Relaxed structures from a DFT study of aniline adsorbed on bare Cu(111)

They can include metastable forms and reference structures, such as a clean host or a free molecule. Learned potentials proposed many of the starting structures, and made any amorphous part.

A slab (C6Cu64H7N), relaxed in r2SCAN+rVV10 with the first 32 atoms held:
78
Lattice="10.07 0 0 -5.035 8.7209 0 0 0 27" pbc="T T F"
Cu 0 1.454 5
Cu 2.518 1.454 5
Cu 5.035 1.454 5
Cu 7.553 1.454 5
Cu -1.259 3.634 5
Cu 1.259 3.634 5
Cu 3.776 3.634 5
Cu 6.294 3.634 5
Cu -2.518 5.814 5
Cu 0 5.814 5
Cu 2.518 5.814 5
Cu 5.035 5.814 5
Cu -3.776 7.994 5
Cu -1.259 7.994 5
Cu 1.259 7.994 5
Cu 3.776 7.994 5
Cu 1.259 0.727 7.056
Cu 3.776 0.727 7.056
Cu 6.294 0.727 7.056
Cu 8.811 0.727 7.056
Cu 0 2.907 7.056
Cu 2.518 2.907 7.056
Cu 5.035 2.907 7.056
Cu 7.553 2.907 7.056
Cu -1.259 5.087 7.056
Cu 1.259 5.087 7.056
Cu 3.776 5.087 7.056
Cu 6.294 5.087 7.056
Cu -2.518 7.267 7.056
Cu 0 7.267 7.056
Cu 2.518 7.267 7.056
Cu 5.035 7.267 7.056
Cu 2.478 0.024 9.086
Cu 4.996 0.019 9.092
Cu 7.512 0.022 9.12
Cu 10.03 0.02 9.094
Cu 1.223 2.199 9.086
Cu 3.734 2.2 9.084
Cu 6.255 2.201 9.097
Cu 8.772 2.201 9.1
Cu -0.037 4.378 9.087
Cu 2.478 4.394 9.115
Cu 4.995 4.379 9.084
Cu 7.513 4.383 9.097
Cu -1.3 6.562 9.086
Cu 1.233 6.555 9.129
Cu 3.723 6.557 9.127
Cu 6.257 6.562 9.086
Cu -0.041 1.488 11.119
Cu 2.467 1.478 11.129
Cu 4.974 1.488 11.116
Cu 7.5 1.509 11.134
Cu 1.196 3.64 11.11
Cu 3.74 3.639 11.113
Cu -1.31 3.669 11.129
Cu 6.242 3.67 11.128
Cu -2.57 5.842 11.138
Cu -0.08 5.828 11.101
Cu 5.012 5.83 11.101
Cu -3.815 8.019 11.118
Cu -1.327 8.018 11.113
Cu 1.178 8.034 11.127
Cu 3.75 8.036 11.126
Cu 2.469 5.806 11.234
N 2.473 5.894 13.438
H 1.658 5.371 13.733
H 3.324 5.426 13.727
C 2.429 7.267 13.759
H 0.274 7.352 13.786
H 4.573 7.489 13.819
C 1.196 7.923 13.839
C 3.616 8 13.858
C 6.193 0.585 14.008
C 8.597 0.662 14.026
H 5.232 1.084 14.062
H -0.547 1.222 14.093
C 7.372 1.323 14.085
H 7.338 2.399 14.198

A slab (C6Cu64H7N), relaxed in r2SCAN+rVV10 with the first 32 atoms held:
78
Lattice="10.07 0 0 -5.035 8.7209 0 0 0 27" pbc="T T F"
Cu 0 1.454 5
Cu 2.518 1.454 5
Cu 5.035 1.454 5
Cu 7.553 1.454 5
Cu -1.259 3.634 5
Cu 1.259 3.634 5
Cu 3.776 3.634 5
Cu 6.294 3.634 5
Cu -2.518 5.814 5
Cu 0 5.814 5
Cu 2.518 5.814 5
Cu 5.035 5.814 5
Cu -3.776 7.994 5
Cu -1.259 7.994 5
Cu 1.259 7.994 5
Cu 3.776 7.994 5
Cu 1.259 0.727 7.056
Cu 3.776 0.727 7.056
Cu 6.294 0.727 7.056
Cu 8.811 0.727 7.056
Cu 0 2.907 7.056
Cu 2.518 2.907 7.056
Cu 5.035 2.907 7.056
Cu 7.553 2.907 7.056
Cu -1.259 5.087 7.056
Cu 1.259 5.087 7.056
Cu 3.776 5.087 7.056
Cu 6.294 5.087 7.056
Cu -2.518 7.267 7.056
Cu 0 7.267 7.056
Cu 2.518 7.267 7.056
Cu 5.035 7.267 7.056
Cu 2.482 0.022 9.087
Cu 4.995 0.017 9.079
Cu 7.516 0.023 9.09
Cu 10.039 0.019 9.085
Cu 1.222 2.21 9.106
Cu 3.741 2.214 9.108
Cu 6.26 2.2 9.091
Cu 8.774 2.201 9.091
Cu -0.026 4.377 9.107
Cu 4.988 4.375 9.108
Cu 7.518 4.388 9.079
Cu -1.298 6.564 9.08
Cu 1.232 6.556 9.107
Cu 3.733 6.559 9.106
Cu 6.257 6.561 9.088
Cu 2.483 4.381 9.174
Cu -0.065 1.466 11.11
Cu 2.47 1.457 11.106
Cu 5.007 1.46 11.11
Cu 7.505 1.482 11.137
Cu -1.328 3.658 11.112
Cu 6.276 3.656 11.11
Cu -2.566 5.843 11.124
Cu -0.073 5.857 11.092
Cu 5.01 5.855 11.106
Cu -3.82 8.021 11.128
Cu -1.307 8.023 11.124
Cu 1.204 8.044 11.111
Cu 3.734 8.047 11.11
Cu 1.173 3.637 11.189
Cu 3.769 3.639 11.201
Cu 2.474 5.89 11.187
C 3.682 3.697 13.546
H 2.449 1.926 13.62
C 2.457 3.012 13.586
H 4.618 3.156 13.621
C 3.668 5.101 13.586
H 4.606 5.648 13.619
C 1.244 3.704 13.656
C 2.464 5.809 13.656
H 0.316 3.158 13.783
C 1.238 5.114 13.76
H -0.786 5.313 13.752
H 0.058 6.771 13.752
H 2.477 6.886 13.782
N 0.074 5.788 13.995

A slab (C6Cu64H7N), relaxed in r2SCAN+rVV10 with the first 32 atoms held:
78
Lattice="10.07 0 0 -5.035 8.7209 0 0 0 27" pbc="T T F"
Cu 0 1.454 5
Cu 2.518 1.454 5
Cu 5.035 1.454 5
Cu 7.553 1.454 5
Cu -1.259 3.634 5
Cu 1.259 3.634 5
Cu 3.776 3.634 5
Cu 6.294 3.634 5
Cu -2.518 5.814 5
Cu 0 5.814 5
Cu 2.518 5.814 5
Cu 5.035 5.814 5
Cu -3.776 7.994 5
Cu -1.259 7.994 5
Cu 1.259 7.994 5
Cu 3.776 7.994 5
Cu 1.259 0.727 7.056
Cu 3.776 0.727 7.056
Cu 6.294 0.727 7.056
Cu 8.811 0.727 7.056
Cu 0 2.907 7.056
Cu 2.518 2.907 7.056
Cu 5.035 2.907 7.056
Cu 7.553 2.907 7.056
Cu -1.259 5.087 7.056
Cu 1.259 5.087 7.056
Cu 3.776 5.087 7.056
Cu 6.294 5.087 7.056
Cu -2.518 7.267 7.056
Cu 0 7.267 7.056
Cu 2.518 7.267 7.056
Cu 5.035 7.267 7.056
Cu 2.482 0.022 9.095
Cu 4.997 0.026 9.101
Cu 7.516 0.018 9.084
Cu 10.033 0.021 9.095
Cu 1.224 2.203 9.09
Cu 3.747 2.209 9.13
Cu 6.247 2.207 9.129
Cu 8.777 2.201 9.085
Cu -0.035 4.385 9.08
Cu 2.49 4.376 9.111
Cu 4.995 4.37 9.131
Cu 7.509 4.379 9.103
Cu -1.291 6.558 9.083
Cu 1.219 6.557 9.079
Cu 3.739 6.558 9.09
Cu 6.257 6.559 9.094
Cu -0.048 1.479 11.132
Cu 2.443 1.467 11.111
Cu 7.533 1.463 11.094
Cu -1.287 3.661 11.11
Cu 1.188 3.662 11.115
Cu -0.047 5.839 11.126
Cu -2.553 5.855 11.111
Cu 2.457 5.86 11.115
Cu 4.987 5.871 11.111
Cu -3.828 8.023 11.137
Cu -1.313 8.002 11.11
Cu 1.219 8.002 11.107
Cu 3.73 8.02 11.131
Cu 4.985 1.439 11.17
Cu 3.7 3.678 11.199
Cu 6.28 3.679 11.177
C 3.819 2.226 13.649
C 3.837 3.627 13.604
C 5.004 1.491 13.725
H 2.869 1.7 13.666
C 6.27 3.564 13.726
H 2.914 4.192 13.658
C 5.077 4.284 13.651
H 5.112 5.369 13.668
H 4.967 0.412 13.826
H 7.394 0.475 13.768
H 8.265 1.917 13.778
C 6.246 2.155 13.817
H 7.215 4.087 13.831
N 7.4 1.454 14.025

A slab (C6Cu64H7N), relaxed in r2SCAN+rVV10 with the first 32 atoms held:
78
Lattice="10.07 0 0 -5.035 8.7209 0 0 0 27" pbc="T T F"
Cu 0 1.454 5
Cu 2.518 1.454 5
Cu 5.035 1.454 5
Cu 7.553 1.454 5
Cu -1.259 3.634 5
Cu 1.259 3.634 5
Cu 3.776 3.634 5
Cu 6.294 3.634 5
Cu -2.518 5.814 5
Cu 0 5.814 5
Cu 2.518 5.814 5
Cu 5.035 5.814 5
Cu -3.776 7.994 5
Cu -1.259 7.994 5
Cu 1.259 7.994 5
Cu 3.776 7.994 5
Cu 1.259 0.727 7.056
Cu 3.776 0.727 7.056
Cu 6.294 0.727 7.056
Cu 8.811 0.727 7.056
Cu 0 2.907 7.056
Cu 2.518 2.907 7.056
Cu 5.035 2.907 7.056
Cu 7.553 2.907 7.056
Cu -1.259 5.087 7.056
Cu 1.259 5.087 7.056
Cu 3.776 5.087 7.056
Cu 6.294 5.087 7.056
Cu -2.518 7.267 7.056
Cu 0 7.267 7.056
Cu 2.518 7.267 7.056
Cu 5.035 7.267 7.056
Cu 2.481 0.025 9.085
Cu 5.008 0.016 9.114
Cu 7.502 0.013 9.127
Cu 10.031 0.023 9.093
Cu 1.224 2.201 9.088
Cu 3.737 2.2 9.084
Cu 6.253 2.201 9.084
Cu 8.775 2.204 9.088
Cu -0.038 4.38 9.088
Cu 2.479 4.384 9.094
Cu 4.999 4.383 9.097
Cu 7.516 4.382 9.098
Cu -1.296 6.566 9.084
Cu 1.223 6.577 9.127
Cu 3.741 6.563 9.12
Cu 6.257 6.562 9.097
Cu -0.044 1.498 11.113
Cu 2.469 1.483 11.128
Cu 4.976 1.505 11.113
Cu 7.505 1.514 11.099
Cu 3.73 3.65 11.117
Cu -1.308 3.663 11.14
Cu 1.203 3.655 11.117
Cu 6.253 3.657 11.13
Cu -2.556 5.839 11.13
Cu -0.073 5.825 11.101
Cu 2.471 5.814 11.127
Cu 5.014 5.828 11.133
Cu -3.813 8.028 11.117
Cu -1.333 8.021 11.113
Cu 3.752 8.043 11.127
Cu 1.178 8.039 11.231
N 1.255 7.978 13.436
H 6.244 0.224 13.734
C 2.467 7.329 13.749
H 0.425 7.473 13.723
H 8.651 0.432 13.783
H 1.588 5.36 13.809
C 2.509 5.934 13.843
C 3.652 8.069 13.828
C 3.735 5.289 14.005
C 4.869 7.41 13.991
H -4.288 7.994 14.047
H 3.758 4.207 14.071
C 4.92 6.02 14.063
H 5.869 5.511 14.172

A slab (C6Cu64H7N), relaxed in r2SCAN+rVV10 with the first 32 atoms held:
78
Lattice="10.07 0 0 -5.035 8.7209 0 0 0 27" pbc="T T F"
Cu 0 1.454 5
Cu 2.518 1.454 5
Cu 5.035 1.454 5
Cu 7.553 1.454 5
Cu -1.259 3.634 5
Cu 1.259 3.634 5
Cu 3.776 3.634 5
Cu 6.294 3.634 5
Cu -2.518 5.814 5
Cu 0 5.814 5
Cu 2.518 5.814 5
Cu 5.035 5.814 5
Cu -3.776 7.994 5
Cu -1.259 7.994 5
Cu 1.259 7.994 5
Cu 3.776 7.994 5
Cu 1.259 0.727 7.056
Cu 3.776 0.727 7.056
Cu 6.294 0.727 7.056
Cu 8.811 0.727 7.056
Cu 0 2.907 7.056
Cu 2.518 2.907 7.056
Cu 5.035 2.907 7.056
Cu 7.553 2.907 7.056
Cu -1.259 5.087 7.056
Cu 1.259 5.087 7.056
Cu 3.776 5.087 7.056
Cu 6.294 5.087 7.056
Cu -2.518 7.267 7.056
Cu 0 7.267 7.056
Cu 2.518 7.267 7.056
Cu 5.035 7.267 7.056
Cu 2.474 0.017 9.109
Cu 4.998 0.021 9.093
Cu 7.515 0.022 9.093
Cu 10.038 0.018 9.107
Cu 1.221 2.202 9.095
Cu 3.742 2.198 9.09
Cu 6.256 2.202 9.095
Cu 8.772 2.197 9.086
Cu -0.035 4.38 9.089
Cu 2.478 4.38 9.093
Cu 4.995 4.388 9.107
Cu 7.515 4.381 9.093
Cu -1.295 6.562 9.089
Cu 1.225 6.568 9.083
Cu 3.745 6.559 9.109
Cu 6.247 6.563 9.135
Cu -0.053 1.496 11.123
Cu 2.47 1.488 11.122
Cu 4.988 1.478 11.13
Cu 7.505 1.484 11.133
Cu -1.295 3.65 11.112
Cu 3.711 3.645 11.114
Cu 1.208 3.66 11.137
Cu 6.247 3.65 11.12
Cu -2.535 5.831 11.106
Cu -0.031 5.839 11.109
Cu 2.449 5.835 11.116
Cu -1.292 8.022 11.118
Cu 1.211 8.021 11.132
Cu 3.713 8.031 11.117
Cu 4.964 5.825 11.18
Cu -3.824 8.035 11.174
H 3.978 5.418 13.745
C 4.976 5.843 13.744
C 5.143 7.234 13.707
H 4.279 7.89 13.684
H 1.546 0.118 13.808
C -3.635 7.764 13.785
H -1.732 3.739 13.871
H 5.933 3.925 13.923
C 6.078 4.999 13.861
H -0.713 5.066 13.888
C -2.528 6.923 13.899
C -2.69 5.527 13.957
H -1.533 7.347 13.985
N -1.612 4.698 14.169

A slab (C6Cu64H7N), relaxed in rev-vdW-DF2 with the first 32 atoms held:
78
Lattice="10.204 0 0 -5.102 8.8369 0 0 0 27.3591" pbc="T T F"
Cu 0 1.473 5.066
Cu 2.551 1.473 5.066
Cu 5.102 1.473 5.066
Cu 7.653 1.473 5.066
Cu -1.276 3.682 5.066
Cu 1.276 3.682 5.066
Cu 3.826 3.682 5.066
Cu 6.378 3.682 5.066
Cu -2.551 5.891 5.066
Cu 0 5.891 5.066
Cu 2.551 5.891 5.066
Cu 5.102 5.891 5.066
Cu -3.826 8.1 5.066
Cu -1.276 8.1 5.066
Cu 1.276 8.1 5.066
Cu 3.826 8.1 5.066
Cu 1.276 0.737 7.15
Cu 3.826 0.737 7.15
Cu 6.378 0.737 7.15
Cu 8.928 0.737 7.15
Cu 0 2.946 7.15
Cu 2.551 2.946 7.15
Cu 5.102 2.946 7.15
Cu 7.653 2.946 7.15
Cu -1.276 5.155 7.15
Cu 1.276 5.155 7.15
Cu 3.826 5.155 7.15
Cu 6.378 5.155 7.15
Cu -2.551 7.364 7.15
Cu 0 7.364 7.15
Cu 2.552 7.364 7.15
Cu 5.102 7.364 7.15
Cu 2.519 0.024 9.205
Cu 5.08 0.014 9.237
Cu 7.604 0.013 9.245
Cu 10.171 0.023 9.209
Cu 1.244 2.23 9.21
Cu 3.791 2.228 9.205
Cu 6.341 2.23 9.205
Cu 8.897 2.232 9.207
Cu -0.034 4.437 9.208
Cu 2.516 4.439 9.21
Cu 5.069 4.437 9.213
Cu 7.62 4.439 9.218
Cu 3.794 6.649 9.224
Cu 6.346 6.648 9.213
Cu -1.31 6.65 9.206
Cu 1.242 6.665 9.245
Cu 7.614 1.528 11.247
Cu -0.038 1.51 11.265
Cu 2.509 1.5 11.278
Cu 5.05 1.523 11.261
Cu -1.317 3.709 11.287
Cu 1.23 3.704 11.27
Cu 3.787 3.7 11.27
Cu 6.339 3.708 11.283
Cu -2.589 5.915 11.283
Cu -0.062 5.901 11.251
Cu 2.519 5.893 11.262
Cu 5.08 5.907 11.27
Cu -3.86 8.13 11.269
Cu -1.343 8.124 11.262
Cu 3.811 8.138 11.261
Cu 1.211 8.139 11.392
N 1.272 8.105 13.612
H 6.3 0.249 13.892
H 0.431 7.597 13.893
H 8.712 0.494 14.039
C 2.483 7.481 14.017
H 1.625 5.493 14.076
C 3.654 8.243 14.141
C 2.539 6.088 14.162
C 3.763 5.466 14.421
C 4.871 7.609 14.401
H 3.798 4.379 14.518
C 4.934 6.219 14.529
H -4.426 8.211 14.483
H 5.89 5.726 14.708

A slab (C6Cu64H7N), relaxed in vdW-DF2 with the first 32 atoms held:
78
Lattice="10.6168 0 0 -5.3084 9.1944 0 0 0 28.4661" pbc="T T F"
Cu 0 1.533 5.271
Cu 2.655 1.533 5.271
Cu 5.308 1.533 5.271
Cu 7.963 1.533 5.271
Cu -1.327 3.831 5.271
Cu 1.327 3.831 5.271
Cu 3.981 3.831 5.271
Cu 6.636 3.831 5.271
Cu -2.655 6.13 5.271
Cu 0 6.13 5.271
Cu 2.655 6.13 5.271
Cu 5.308 6.13 5.271
Cu -3.981 8.428 5.271
Cu -1.327 8.428 5.271
Cu 1.327 8.428 5.271
Cu 3.981 8.428 5.271
Cu 1.327 0.766 7.439
Cu 3.981 0.766 7.439
Cu 6.636 0.766 7.439
Cu 9.289 0.766 7.439
Cu 0 3.065 7.439
Cu 2.655 3.065 7.439
Cu 5.308 3.065 7.439
Cu 7.963 3.065 7.439
Cu -1.327 5.363 7.439
Cu 1.327 5.363 7.439
Cu 3.981 5.363 7.439
Cu 6.636 5.363 7.439
Cu -2.655 7.662 7.439
Cu 0 7.662 7.439
Cu 2.655 7.662 7.439
Cu 5.308 7.662 7.439
Cu 2.632 0.017 9.578
Cu 5.298 0.005 9.617
Cu 7.919 0.004 9.62
Cu 10.596 0.016 9.576
Cu 1.305 2.311 9.585
Cu 3.955 2.308 9.578
Cu 6.61 2.312 9.579
Cu 9.268 2.312 9.579
Cu -0.023 4.607 9.578
Cu 2.629 4.606 9.576
Cu 5.285 4.608 9.585
Cu 7.938 4.611 9.59
Cu -1.353 6.91 9.579
Cu 1.301 6.93 9.619
Cu 3.96 6.908 9.582
Cu 6.614 6.91 9.585
Cu -0.021 1.549 11.736
Cu 2.629 1.546 11.746
Cu 5.273 1.57 11.726
Cu 7.944 1.571 11.715
Cu -1.352 3.844 11.749
Cu 1.301 3.839 11.736
Cu 3.958 3.838 11.741
Cu -0.044 6.124 11.713
Cu 2.643 6.115 11.703
Cu 5.297 6.135 11.734
Cu -4.001 8.443 11.741
Cu -1.379 8.438 11.726
Cu 3.987 8.443 11.704
Cu 6.611 3.846 11.752
Cu -2.68 6.141 11.752
Cu 1.288 8.448 11.879
N 1.315 8.42 14.283
H 6.576 0.21 14.532
H 0.437 7.969 14.526
C 2.466 7.752 14.817
H 8.991 0.341 14.86
H 1.524 5.808 14.854
C 2.442 6.362 15.017
C 3.659 8.464 15.02
C 3.607 5.694 15.409
C 4.818 7.786 15.412
H 3.58 4.62 15.548
C 4.8 6.399 15.602
H 5.736 8.343 15.553
H 5.704 5.878 15.89
